Relaxed structures from a DFT study of Cd on Si's site in SiO2 (P3221)

They can include metastable forms and reference structures, such as a clean host or a free molecule. Learned potentials proposed many of the starting structures, and made any amorphous part.

A periodic cell (CdO96Si47, charge -2), relaxed in HSE06:
144
Lattice="-12.2981 4.2602 0 -2.4596 -12.7805 0 7.3788 4.2602 10.8321" pbc="T T T"
Si -5.99 -10.502 0.015
Cd -13.373 -6.113 0.006
Si -1.164 -2.018 0
Si -8.438 -6.31 0.063
O -6.936 -6.034 0.593
O -2.194 -5.948 0.576
O -11.407 -5.706 0.599
O -12.017 2.457 0.649
O -7.093 2.537 0.612
O -4.548 -10.308 0.669
O -9.587 -1.791 0.672
O -4.65 -1.789 0.662
O -12.04 -2.542 1.138
O -7.106 -2.505 1.123
O -9.535 1.766 1.131
O -4.614 1.842 1.135
O -4.546 -6.764 1.176
O -2.191 -2.484 1.163
O -9.246 -6.835 1.356
O -2.159 -11.253 1.58
Si -1.218 -6.548 1.716
Si -10.783 -6.452 1.808
Si -6.006 -6.54 1.806
Si -8.543 -2.255 1.805
Si -3.647 -2.297 1.822
Si -10.983 2.007 1.792
Si -6.075 2.056 1.763
Si -3.617 -10.847 1.912
O -11.521 -7.813 2.335
O -1.75 -7.909 2.385
O -11.474 0.617 2.449
O -6.575 0.664 2.405
O -6.541 -7.913 2.455
O -4.132 -3.694 2.463
O -9.003 -3.632 2.487
O -1.972 0.654 2.493
O -1.089 -5.416 2.883
O -8.427 -1.11 2.937
O 1.396 -1.119 2.925
O -6.011 3.159 2.937
O -3.681 -9.65 3.039
O -5.988 -5.431 2.983
O -3.646 -1.231 3.031
O -10.713 -5.524 3.16
Si -9.978 4.338 3.489
Si -7.501 -8.521 3.6
Si -2.649 -8.544 3.563
Si -5.066 -4.29 3.64
Si -0.148 -4.3 3.556
Si -7.474 0.021 3.579
Si -9.864 -4.283 3.686
Si -2.75 -0.054 3.676
O -3.502 -7.341 4.211
O -1.068 -3.149 4.21
O -8.399 -7.373 4.28
O -10.816 -3.152 4.32
O -5.991 -3.14 4.276
O -8.4 1.147 4.255
O 1.4 1.132 4.277
O -3.7 1.006 4.423
O -9.007 3.688 4.614
O -1.679 -9.14 4.719
O 0.759 -4.936 4.729
O -6.503 -0.62 4.691
O -4.126 3.58 4.743
O -4.163 -4.91 4.825
O -8.859 -4.82 4.832
O -1.724 -0.671 4.759
Si -8.519 2.346 5.331
Si -8.468 -6.257 5.439
Si -3.61 -6.301 5.422
Si 1.323 -6.266 5.437
Si -6.064 -1.992 5.417
Si -1.168 -2.043 5.382
Si 1.29 2.272 5.395
Si -3.678 2.22 5.479
O 0.272 -1.756 6.037
O -7.079 2.679 5.975
O -7.022 -6.095 6.112
O -2.177 -6.02 6.101
O -4.624 -1.804 6.108
O -2.219 2.433 6.119
O 2.724 2.532 6.086
O -9.581 -1.664 6.151
O -4.599 -6.951 6.517
O -2.158 -2.589 6.521
O -7.141 -2.406 6.524
O 2.75 -2.382 6.485
O 0.268 1.783 6.548
O -7.088 6.064 6.546
O 0.284 -6.793 6.551
O -4.696 1.833 6.661
Si -6.02 -6.685 7.227
Si -1.142 -6.516 7.232
Si -3.594 -2.369 7.226
Si 1.316 -2.197 7.186
Si 3.765 2.043 7.211
Si -6.196 2.074 7.185
Si -8.532 -2.17 7.289
Si -1.167 1.972 7.253
O -6.871 0.709 7.649
O -4.048 -3.798 7.793
O -4.174 4.729 7.823
O -1.662 -7.89 7.889
O 3.243 -7.842 7.87
O 0.823 -3.576 7.857
O -1.626 0.585 7.923
O 3.279 0.664 7.887
O 1.376 -1.058 8.327
O -5.842 -5.658 8.418
O -0.995 -5.393 8.375
O -3.437 -1.251 8.379
O -6.143 3.123 8.413
O -1.07 3.121 8.39
O 3.85 3.166 8.361
O 3.812 -5.343 8.468
Si -5.114 -4.3 8.943
Si 2.34 -8.494 9.027
Si -0.065 -4.249 9.027
Si 4.66 -4.054 9.008
Si 2.297 0.063 9.021
Si -5.111 4.193 9.027
Si -0.158 4.282 9.036
Si -2.552 -0.104 9.073
O -6.175 -3.213 9.245
O 3.602 -2.878 9.469
O 1.346 1.231 9.599
O 1.396 -7.389 9.709
O -1.026 -3.171 9.727
O -3.488 1.055 9.676
O -5.989 5.371 9.685
O -1.087 5.437 9.652
O 0.911 -4.87 10.146
O -4.164 3.538 10.149
O -4.172 -4.827 10.184
O -1.561 -0.683 10.206
O -6.678 0.02 10.212
O 5.71 3.606 10.164
O 0.765 3.685 10.22
O 3.148 -0.502 10.268
Si 3.719 -1.936 10.774
Si -3.641 2.168 10.82
Si 1.282 2.283 10.819
Si -1.179 6.58 10.8

A periodic cell (CdO96Si47, charge -1, net moment 1 μB), relaxed in HSE06:
144
Lattice="-12.2981 4.2602 0 -2.4596 -12.7805 0 7.3788 4.2602 10.8321" pbc="T T T"
Si -6.104 -10.531 0.005
Si -3.563 -6.277 0.033
Si -10.94 -1.992 0.049
Si -8.543 2.222 0.015
Si -8.594 -6.215 0.149
O -11.982 -6.237 0.527
O -4.648 -10.27 0.641
O -9.457 -1.743 0.598
O -4.466 -1.707 0.567
O -11.966 2.49 0.62
O -7.101 -6.001 0.722
O -2.115 -6.034 0.697
O -7.1 2.495 0.673
O -2.187 -11.04 1.133
O -2.096 -2.528 1.142
O -6.92 -2.285 1.101
O -4.61 -6.748 1.163
O -9.552 1.691 1.157
O -4.638 1.755 1.176
O -9.583 -6.756 1.293
O -11.923 -2.447 1.259
Si -8.408 -2.305 1.729
Si -3.622 -10.751 1.79
Si -11.125 -6.739 1.831
Si -6.057 -6.508 1.829
Si -3.55 -2.249 1.778
Si -11.011 1.922 1.797
Si -6.09 2.003 1.825
Si -1.104 -6.49 1.88
O -8.733 -3.761 2.199
O -9.145 4.53 2.246
O 0.73 -3.723 2.394
O -4.13 -3.607 2.423
O -6.547 -7.906 2.467
O -1.596 -7.906 2.462
O -6.608 0.634 2.478
O -1.669 0.66 2.466
O -3.531 -9.602 2.914
O -8.438 -1.193 2.929
O -3.492 -1.138 2.946
O -5.941 -5.417 3.006
O -1.114 -5.371 3.042
O 1.312 -1.312 3.037
O -5.99 3.133 2.973
O -11.385 -5.881 3.108
Cd -10.441 -4.065 3.302
Si -7.503 -8.518 3.607
Si -2.536 -8.537 3.606
Si -5.02 -4.25 3.61
Si -7.545 -0.051 3.602
Si -2.605 0.027 3.611
Si -10.004 4.122 3.554
Si -0.172 -4.207 3.65
O -8.439 -7.356 4.229
O -1.123 -3.013 4.191
O 1.36 0.994 4.219
O -3.566 1.163 4.228
O -3.423 -7.37 4.274
O -5.958 -3.138 4.286
O -8.49 1.059 4.287
O 0.722 -7.169 4.524
O -1.678 -9.26 4.748
O -9.043 3.569 4.734
O -4.073 -4.875 4.758
O -6.581 -0.641 4.756
O -1.708 -0.56 4.814
O -4.138 3.646 4.793
O 0.758 -4.616 4.902
O -8.903 -4.802 4.995
Si -8.43 -6.322 5.45
Si -3.509 -6.234 5.409
Si -6.086 -2.011 5.428
Si -1.183 -1.962 5.413
Si 1.321 2.137 5.352
Si -8.571 2.196 5.423
Si -3.621 2.251 5.416
Si 1.165 -6.072 5.534
O -6.948 -6.209 6.034
O -9.565 -1.739 5.986
O -2.075 -5.895 6.05
O -4.654 -1.746 6.111
O 0.254 -1.724 6.094
O 2.745 2.381 6.061
O -7.125 2.459 6.09
O -2.172 2.463 6.079
O 0.29 1.657 6.513
O -4.478 -6.781 6.588
O -7.122 -2.499 6.56
O -2.192 -2.494 6.556
O 2.699 -2.531 6.58
O -4.641 1.739 6.551
O -7.038 6.073 6.578
O 0.378 -6.318 6.942
Si -5.945 -6.62 7.222
Si -8.592 -2.23 7.166
Si -3.625 -2.245 7.246
Si 1.259 -2.241 7.244
Si -6.081 1.985 7.221
Si -1.121 1.975 7.209
Si 3.78 1.983 7.212
Si -1.173 -6.326 7.319
O 3.195 -7.86 7.849
O -1.674 -7.768 7.817
O -4.139 -3.623 7.898
O 0.677 -3.561 7.949
O -6.575 0.611 7.885
O 3.371 0.581 7.885
O -1.664 0.65 7.944
O -3.998 4.791 7.895
O -5.957 -5.467 8.337
O 3.802 -5.369 8.333
O -0.971 3.138 8.317
O 3.826 3.126 8.348
O -3.525 -1.121 8.394
O 1.419 -1.103 8.378
O -5.964 3.123 8.359
O -1.316 -5.251 8.517
Si 2.3 -8.52 9.012
Si -5.076 -4.306 9.018
Si -7.518 -0.034 9.021
Si 2.393 -0.005 9.028
Si -5.008 4.231 9.028
Si -0.073 4.299 8.973
Si -0.247 -4.197 9.112
Si -2.613 0.012 9.084
O -6.105 -3.235 9.633
O 1.495 1.175 9.644
O -5.94 5.404 9.62
O 1.365 -7.417 9.711
O 3.891 -3.15 9.721
O -3.575 1.138 9.723
O -1.051 5.352 9.699
O -1.128 -3.066 9.815
O 0.973 3.709 10.043
O -6.577 -0.711 10.136
O 5.719 3.613 10.141
O -4.157 -4.938 10.177
O 0.73 -4.907 10.185
O 3.307 -0.646 10.192
O -4.135 3.626 10.232
O -1.713 -0.603 10.263
Si -6.089 -2.102 10.785
Si 6.262 2.247 10.796
Si 1.451 2.35 10.752

A periodic cell (CdO96Si47), relaxed in HSE06:
144
Lattice="-12.2981 4.2602 0 -2.4596 -12.7805 0 7.3788 4.2602 10.8321" pbc="T T T"
Si -5.924 -10.55 0.057
Si -8.885 -6.357 0.08
O -4.406 -10.396 0.617
O -7.01 2.473 0.589
O -10.414 -6.498 0.677
O -9.61 -1.786 0.66
O -4.664 -1.738 0.668
O -11.987 2.427 0.669
O -5.136 -6.644 0.834
O -2.538 -6.074 0.792
O -12.206 -2.327 0.932
O -7.132 -2.558 1.075
O -2.19 -2.542 1.071
O -7.772 -6.219 1.221
O -9.48 1.833 1.207
O -4.507 1.815 1.228
O -1.769 -11.278 1.426
O -12.997 -6.053 1.439
Si -1.291 -6.426 1.738
Si -3.358 -10.779 1.792
Si -8.554 -2.279 1.776
Si -3.601 -2.232 1.778
Si -10.958 1.983 1.822
Si -6.014 2.021 1.778
Si -11.441 -6.526 1.936
Si -6.325 -6.515 1.894
O -9.115 -3.645 2.418
O -6.559 0.66 2.444
O -1.477 -7.795 2.543
O -4.151 -3.559 2.5
O -11.413 0.576 2.459
O -1.479 0.66 2.474
O -11.513 -7.98 2.574
O -6.447 -7.931 2.65
O -1.154 -5.25 2.836
O -3.346 -9.582 2.85
O -6.029 -5.338 2.947
O -8.396 -1.158 2.92
O -3.413 -1.073 2.884
O -6.008 3.174 2.909
O -11.001 -5.386 2.966
O 1.323 -1.188 3.016
Si -2.469 -8.465 3.598
Si -10.027 -4.259 3.594
Si -5.081 -4.233 3.628
Si -0.151 -4.237 3.567
Si -7.488 -0.002 3.584
Si -2.487 0.045 3.574
Si -7.528 -8.551 3.673
Si -10.044 4.179 3.705
O -3.443 -7.342 4.201
O -10.94 -3.116 4.249
O -1.031 -3.047 4.202
O -3.449 1.165 4.222
O -8.469 -7.38 4.254
O -6.029 -3.136 4.327
O -8.478 1.074 4.263
O 1.365 1.107 4.326
O -9.079 -4.89 4.724
O -6.518 -0.604 4.723
O -1.625 -9.137 4.791
O -4.127 -4.884 4.754
O 0.678 -4.922 4.765
O -1.607 -0.575 4.776
O -9.123 3.551 4.855
O -4.259 3.556 4.881
Si -3.584 -6.26 5.387
Si 1.26 -6.27 5.419
Si -8.512 -6.237 5.391
Si -6.087 -1.976 5.446
Si -1.092 -1.966 5.392
Si -8.565 2.165 5.45
Si -3.635 2.193 5.449
Si 1.323 2.265 5.449
O -7.046 -5.954 5.989
O -7.088 2.438 6.028
O -2.171 -5.988 6.113
O -4.624 -1.792 6.108
O 0.347 -1.759 6.07
O -9.597 -1.722 6.061
O -2.198 2.519 6.105
O 2.79 2.51 6.053
O -4.624 -6.858 6.456
O -2.11 -2.459 6.543
O 0.272 -6.799 6.578
O 2.74 -2.596 6.622
O -7.134 -2.348 6.6
O -4.64 1.602 6.574
O 0.298 1.808 6.603
O -7.03 6.065 6.579
Si -6.054 -6.552 7.121
Si -3.573 -2.36 7.184
Si -6.102 1.926 7.197
Si -1.16 2.037 7.234
Si 3.81 2.041 7.21
Si -1.161 -6.522 7.255
Si 1.309 -2.236 7.28
Si -8.589 -2.148 7.258
O -4.216 4.851 7.67
O -3.977 -3.781 7.788
O -1.696 0.632 7.828
O 3.293 0.66 7.842
O -1.713 -7.899 7.882
O 3.244 -7.822 7.873
O -6.705 0.603 7.872
O 0.685 -3.52 8.014
O -5.884 -5.537 8.339
O -5.997 3.067 8.331
O -1.015 -5.443 8.444
O 3.676 -5.276 8.4
O -3.508 -1.236 8.41
O 1.394 -1.039 8.355
O -1.092 3.106 8.434
O 3.869 3.157 8.365
Si -5.029 -4.303 8.948
Si -5.028 4.216 8.898
Si 2.374 -8.518 9.03
Si -2.52 -0.066 8.996
Si 2.302 0.125 8.99
Si 4.533 -4.065 9.066
Si -0.177 4.281 9.059
Si -0.133 -4.302 9.158
O -5.971 -3.142 9.389
O 3.554 -2.822 9.445
O 1.352 1.296 9.554
O -5.917 5.302 9.674
O -1.131 5.406 9.686
O 1.435 -7.44 9.765
O -3.535 0.927 9.775
O -1.162 -3.325 9.938
O -3.951 3.561 9.904
Cd -5.328 -1.279 9.954
O -1.51 -0.729 10.051
O 5.798 3.568 10.116
O -4.102 -4.872 10.165
O 0.917 -4.92 10.219
O 3.168 -0.4 10.241
O 0.747 3.712 10.252
O 5.322 -4.409 10.384
Si -3.633 2.242 10.749
Si 3.487 -1.892 10.765
Si 6.265 2.192 10.797
Si 1.279 2.302 10.815
Si -1.128 6.549 10.828

A periodic cell (CdO96Si47, charge +1, net moment 3 μB), relaxed in HSE06:
144
Lattice="-12.2981 4.2602 0 -2.4596 -12.7805 0 7.3788 4.2602 10.8321" pbc="T T T"
Si -8.564 -6.303 0.034
Si -3.62 -6.263 0.024
Si -8.538 2.211 0.007
Si -13.359 -6.266 0.073
O -4.629 -10.285 0.611
O -9.525 -1.684 0.592
O -4.544 -1.718 0.605
O -11.987 2.507 0.62
O -7.12 -6.026 0.685
O -2.179 -5.984 0.72
O -7.092 2.461 0.661
O -11.952 -6.059 0.846
O -2.16 -11.033 1.136
O -9.533 -6.985 1.122
O -7.016 -2.405 1.088
O -4.621 1.748 1.144
O -4.636 -6.741 1.169
O -2.124 -2.499 1.169
O -11.967 -2.413 1.232
O -9.56 1.706 1.153
Si -8.462 -2.167 1.706
Si -3.611 -10.752 1.765
Si -6.092 -6.514 1.824
Si -3.583 -2.231 1.795
Si -11.015 1.962 1.786
Si -6.067 1.984 1.808
Si -10.937 -6.829 1.901
Si -1.169 -6.414 1.861
O -9.111 -3.647 2.131
O -9.112 4.519 2.294
O 0.732 -3.698 2.386
O -4.152 -3.603 2.415
O -6.561 -7.908 2.471
O -6.586 0.6 2.455
O -1.666 0.688 2.482
O -1.481 -7.861 2.551
Cd -11.349 -4.069 2.793
O -3.504 -9.557 2.852
O -6.003 -5.382 2.966
O 1.302 -1.285 3.04
O -8.417 -1.198 2.973
O -3.504 -1.122 2.961
O -5.973 3.097 2.97
O -1.083 -5.372 3.075
O -10.842 -5.975 3.24
Si -7.505 -8.539 3.615
Si -2.567 -8.518 3.618
Si -5.065 -4.234 3.585
Si -0.171 -4.16 3.631
Si -7.503 -0.02 3.621
Si -2.607 0.041 3.617
Si -10.003 4.123 3.588
O -8.449 -7.402 4.242
O -1.106 -3.016 4.234
O 1.415 1.069 4.199
O -3.463 -7.354 4.252
O -5.997 -3.107 4.253
O -10.762 -2.641 4.294
O -8.484 1.081 4.256
O -3.579 1.153 4.252
O -1.65 -9.225 4.728
O -4.102 -4.852 4.719
O -9.034 -4.825 4.657
O 0.788 -4.68 4.844
O -6.58 -0.621 4.791
O -1.676 -0.542 4.801
O -9.056 3.576 4.772
O -4.123 3.641 4.796
Si -8.561 -6.259 5.358
Si -3.611 -6.219 5.399
Si -6.075 -2.008 5.428
Si -1.158 -1.925 5.431
Si -8.54 2.201 5.421
Si 1.303 2.158 5.384
Si -3.623 2.251 5.431
Si 1.342 -5.958 5.642
O -7.128 -5.956 6.039
O -2.17 -5.951 6.065
O -4.635 -1.769 6.098
O 0.302 -1.732 6.074
O -7.086 2.422 6.064
O -2.165 2.454 6.079
O 2.704 2.471 6.094
O -9.532 -1.515 6.314
O -4.657 -6.712 6.519
O 0.266 1.655 6.512
O -7.106 6.039 6.517
O 0.291 -6.628 6.634
O -7.112 -2.513 6.555
O 2.747 -2.544 6.578
O -2.155 -2.446 6.582
O -4.614 1.756 6.6
Si -6.104 -6.455 7.186
Si -1.199 -6.451 7.246
Si 1.301 -2.268 7.222
Si -3.607 -2.248 7.242
Si -1.148 1.949 7.222
Si -6.071 1.989 7.235
Si 3.758 1.988 7.206
Si -8.484 -2.23 7.333
O -1.701 -7.862 7.81
O 0.77 -3.668 7.83
O 3.286 0.587 7.847
O -4.149 4.942 7.848
O 3.216 -7.887 7.851
O -4.077 -3.649 7.874
O -6.54 0.618 7.935
O -1.668 0.609 7.953
O -6.013 -5.335 8.344
O -1.147 -5.363 8.425
O 1.402 -1.168 8.396
O -3.56 -1.136 8.415
O -1.023 3.09 8.355
O 3.843 3.103 8.372
O -6.016 3.154 8.352
O 4.019 -5.495 8.575
Si 2.294 -8.521 9.019
Si -5.026 -4.259 9.026
Si -0.16 -4.24 9.024
Si 2.35 -0.02 9.007
Si -5.095 4.307 8.985
Si -0.119 4.257 8.989
Si -7.396 -0.016 9.14
Si -2.629 -0.014 9.087
O 1.353 -7.375 9.644
O -1.05 -3.047 9.615
O 1.438 1.141 9.647
O -6.026 5.433 9.649
O -5.883 -3.078 9.708
O -3.573 1.137 9.73
O -1.077 5.342 9.686
O 3.92 -3.162 9.758
O 0.888 3.668 10.1
O -4.125 -4.942 10.167
O 0.767 -4.875 10.18
O 3.281 -0.639 10.169
O -4.181 3.667 10.167
O 5.692 3.662 10.19
O -6.414 -0.569 10.3
O -1.773 -0.642 10.307
Si 1.289 -6.263 10.812
Si -3.614 2.323 10.806
Si 1.399 2.301 10.762
Si 6.226 2.282 10.821

A periodic cell (CdO96Si47, charge +2, net moment 4 μB), relaxed in HSE06:
144
Lattice="-12.2981 4.2602 0 -2.4596 -12.7805 0 7.3788 4.2602 10.8321" pbc="T T T"
Si -13.399 -6.274 0.013
Si -3.602 -6.245 0.036
Si -10.984 -1.972 0.017
Si -6.088 -2.036 0.006
Si -8.59 2.239 0.039
O -12.001 2.717 0.548
O -4.63 -10.294 0.633
O -4.626 -1.754 0.615
O -11.935 -6.156 0.655
O -7.094 -6.051 0.653
O -2.165 -5.958 0.71
O -9.536 -1.721 0.694
O -7.123 2.448 0.656
O -2.159 -11.016 1.126
O -9.5 -7.003 1.068
O -2.134 -2.403 1.124
O -4.647 1.764 1.106
O -4.617 -6.757 1.173
O -7.069 -2.51 1.205
O -11.988 -2.436 1.198
O -9.604 1.822 1.221
Si -10.937 -6.773 1.743
Si -11.085 2.135 1.73
Si -3.611 -10.783 1.784
Si -6.073 -6.523 1.811
Si -1.152 -6.502 1.834
Si -8.519 -2.24 1.821
Si -3.601 -2.218 1.771
Si -6.083 1.982 1.8
O 0.502 -3.522 2.176
O -11.549 -8.095 2.408
O -9.077 -3.645 2.435
O -4.079 -3.625 2.403
O -1.666 0.624 2.446
O -6.582 -7.895 2.474
O -1.649 -7.881 2.48
O -6.578 0.588 2.457
O -3.529 -9.659 2.936
O -10.755 -5.695 2.936
O -5.991 -5.369 2.939
O 1.251 -1.168 3.022
O -3.546 -1.12 2.952
O -5.991 3.104 2.955
O -1.073 -5.407 3.051
O -8.457 -1.187 3.051
Si -0.364 -4.028 3.411
Si -9.906 -4.494 3.497
Si -7.526 -8.532 3.613
Si -2.608 -8.532 3.605
Si -5.014 -4.252 3.558
Si -7.483 -0.021 3.639
Si -2.63 0.038 3.598
Si -10.037 4.201 3.628
O -11.04 -3.321 3.902
O -8.477 -7.384 4.243
O -5.931 -3.108 4.229
O -1.282 -3.03 4.241
O 1.377 1.134 4.246
O -3.581 1.179 4.211
O -3.551 -7.401 4.253
O -8.432 1.108 4.273
O 0.877 -4.22 4.529
O -4.073 -4.879 4.712
O -1.679 -9.149 4.774
O -9.073 -4.89 4.797
O -6.56 -0.65 4.805
O -1.72 -0.544 4.807
O -9.102 3.592 4.787
O -4.15 3.653 4.798
Si -8.544 -6.304 5.433
Si -3.623 -6.263 5.381
Cd 1.448 -6.067 5.399
Si -5.961 -2.015 5.401
Si -1.201 -1.916 5.445
Si -8.532 2.233 5.427
Si 1.272 2.237 5.419
Si -3.633 2.258 5.412
O -2.14 -6.049 6.04
O 0.297 -1.765 6.011
O 2.736 2.506 6.041
O -7.096 -6.031 6.062
O -4.528 -1.748 6.055
O -2.175 2.448 6.066
O -7.097 2.499 6.094
O -8.985 -1.312 6.267
O -4.612 -6.704 6.569
O -6.909 -2.61 6.603
O 2.748 -2.553 6.564
O -4.633 1.749 6.569
O 0.275 1.758 6.596
O -7.11 6.001 6.575
O -2.112 -2.457 6.652
O 0.211 -6.952 6.903
Si -6.074 -6.504 7.217
Si 1.293 -2.273 7.181
Si -1.197 1.935 7.238
Si -6.067 2.017 7.237
Si 3.729 1.997 7.207
Si -1.37 -6.573 7.336
Si -3.586 -2.251 7.268
Si -8.232 -2.278 7.423
O 0.78 -3.712 7.748
O 3.191 -7.825 7.768
O -1.949 -7.923 7.906
O -4.103 -3.653 7.866
O -1.684 0.539 7.882
O -6.565 0.63 7.903
O 3.191 0.639 7.871
O -4.101 4.891 7.867
O 3.805 3.169 8.315
O -6.024 -5.366 8.359
O -1.067 -5.433 8.405
O -3.583 -1.154 8.446
O 1.368 -1.191 8.37
O -1.202 3.009 8.45
O -5.984 3.142 8.389
O 4.071 -5.515 8.64
Si 2.269 -8.473 8.958
Si -5.065 -4.256 9.016
Si -0.109 -4.25 8.99
Si 2.284 -0.031 9.026
Si -5.043 4.282 9.026
Si -2.621 -0.024 9.075
Si -0.319 4.167 9.113
Si -7.372 0.036 9.155
O 1.357 -7.32 9.603
O -5.994 -3.086 9.632
O -1.029 -3.076 9.558
O -3.518 1.147 9.718
O 1.336 1.079 9.705
O -5.962 5.442 9.663
O 3.913 -3.143 9.751
O -1.226 5.309 9.781
O 5.683 3.699 10.09
O -4.145 -4.91 10.171
O 0.814 -4.848 10.158
O 3.246 -0.645 10.163
O 0.72 3.585 10.193
O -4.115 3.657 10.188
O -1.724 -0.662 10.26
O -6.394 -0.543 10.29
Si 1.299 -6.245 10.812
Si -1.145 -2.059 10.806
Si 6.226 2.347 10.767

A periodic cell (CdO96Si47, charge +1, net moment 3 μB), relaxed in HSE06:
144
Lattice="-12.2981 4.2602 0 -2.4596 -12.7805 0 7.3788 4.2602 10.8321" pbc="T T T"
Si -13.403 -6.276 0.014
Si -3.601 -6.262 0.025
Si -10.973 -1.983 -0.001
Si -8.573 2.243 0.039
O -11.987 2.747 0.52
O -4.634 -10.264 0.624
O -4.616 -1.765 0.607
O -11.947 -6.136 0.672
O -7.093 -6.035 0.676
O -2.166 -5.977 0.702
O -9.528 -1.749 0.681
O -7.111 2.458 0.669
O -2.168 -11.005 1.126
O -9.508 -6.95 1.114
O -2.118 -2.378 1.109
O -4.632 1.784 1.14
O -4.618 -6.777 1.158
O -7.054 -2.527 1.177
O -11.989 -2.446 1.167
O -9.591 1.858 1.231
Si -11.084 2.156 1.709
Si -3.62 -10.753 1.777
Si -10.949 -6.718 1.782
Si -6.061 -6.52 1.816
Si -1.141 -6.505 1.824
Si -8.5 -2.26 1.804
Si -3.585 -2.213 1.762
Si -6.075 1.995 1.815
O 0.496 -3.502 2.126
O -9.029 -3.667 2.426
O -4.042 -3.62 2.407
O -1.673 0.653 2.44
O -11.55 -8.047 2.452
O -6.579 -7.887 2.481
O -1.632 -7.88 2.483
O -6.562 0.603 2.474
O -3.535 -9.627 2.927
O -5.94 -5.374 2.946
O -3.54 -1.108 2.938
O -10.793 -5.62 2.958
O -1.051 -5.395 3.021
O -8.43 -1.184 3.008
O 1.238 -1.149 3.003
O -5.995 3.12 2.97
Si -0.322 -4.027 3.386
Si -9.908 -4.433 3.517
Si -7.524 -8.518 3.622
Si -2.598 -8.517 3.612
Si -4.967 -4.255 3.571
Si -7.482 -0.027 3.633
Si -2.624 0.046 3.59
Si -10.055 4.206 3.64
O -10.956 -3.193 3.901
O -5.898 -3.114 4.227
O -1.241 -3.036 4.226
O -3.571 1.181 4.221
O -8.471 -7.371 4.251
O -3.523 -7.379 4.264
O -8.433 1.097 4.274
O 1.34 1.114 4.268
O 0.929 -4.216 4.487
O -4.025 -4.868 4.725
O -1.68 -9.168 4.764
O -9.07 -4.878 4.801
O -6.562 -0.661 4.799
O -1.709 -0.552 4.786
O -9.134 3.566 4.794
O -4.142 3.66 4.799
Si -8.54 -6.283 5.438
Si -3.554 -6.248 5.415
Si -5.969 -2.025 5.402
Si -1.192 -1.924 5.429
Si -8.56 2.209 5.435
Si 1.27 2.235 5.429
Si -3.63 2.265 5.417
Cd 1.229 -6.017 5.563
O 0.295 -1.762 6.018
O 2.746 2.454 6.027
O -7.088 -6.017 6.062
O -2.094 -6.044 6.065
O -4.543 -1.735 6.067
O -7.128 2.495 6.106
O -2.18 2.454 6.085
O -9.027 -1.343 6.19
O -4.601 -6.693 6.559
O -6.928 -2.625 6.586
O 2.723 -2.59 6.571
O -2.123 -2.46 6.624
O -4.648 1.756 6.556
O 0.276 1.773 6.615
O -7.095 6.006 6.583
O 0.23 -7.066 6.924
Si -6.056 -6.499 7.206
Si 1.268 -2.3 7.196
Si -6.078 2.02 7.233
Si 3.735 1.984 7.206
Si -1.233 -6.616 7.331
Si -3.586 -2.256 7.26
Si -1.194 1.947 7.258
Si -8.277 -2.279 7.365
O 3.17 -7.827 7.753
O 0.712 -3.716 7.758
O -4.095 4.892 7.848
O -1.985 -7.911 7.902
O -4.114 -3.652 7.855
O -1.676 0.536 7.877
O -6.56 0.63 7.897
O 3.215 0.609 7.862
O 3.797 3.135 8.33
O -6.014 -5.376 8.365
O -1.194 -5.426 8.446
O -3.563 -1.168 8.446
O 1.373 -1.204 8.373
O -5.98 3.147 8.381
O -1.207 3.003 8.48
O 4.05 -5.509 8.581
Si 2.245 -8.473 8.937
Si -5.053 -4.263 9.016
Si -0.192 -4.295 8.987
Si 2.295 -0.042 9.015
Si -5.027 4.283 9.014
Si -7.389 0.019 9.127
Si -2.608 -0.031 9.071
Si -0.309 4.183 9.107
O -5.979 -3.098 9.646
O -1.045 -3.079 9.599
O 1.349 -7.357 9.652
O 3.908 -3.151 9.732
O -3.52 1.137 9.698
O 1.356 1.082 9.681
O -5.943 5.435 9.665
O -1.234 5.286 9.822
O 5.697 3.698 10.047
O 0.782 -4.865 10.141
O -4.126 -4.908 10.166
O 3.248 -0.655 10.163
O -4.095 3.649 10.165
O 0.733 3.587 10.188
O -1.712 -0.652 10.264
O -6.414 -0.561 10.265
Si 6.24 2.364 10.744
Si 1.29 -6.241 10.81
Si -1.146 -2.05 10.829
Si 1.303 2.225 10.818
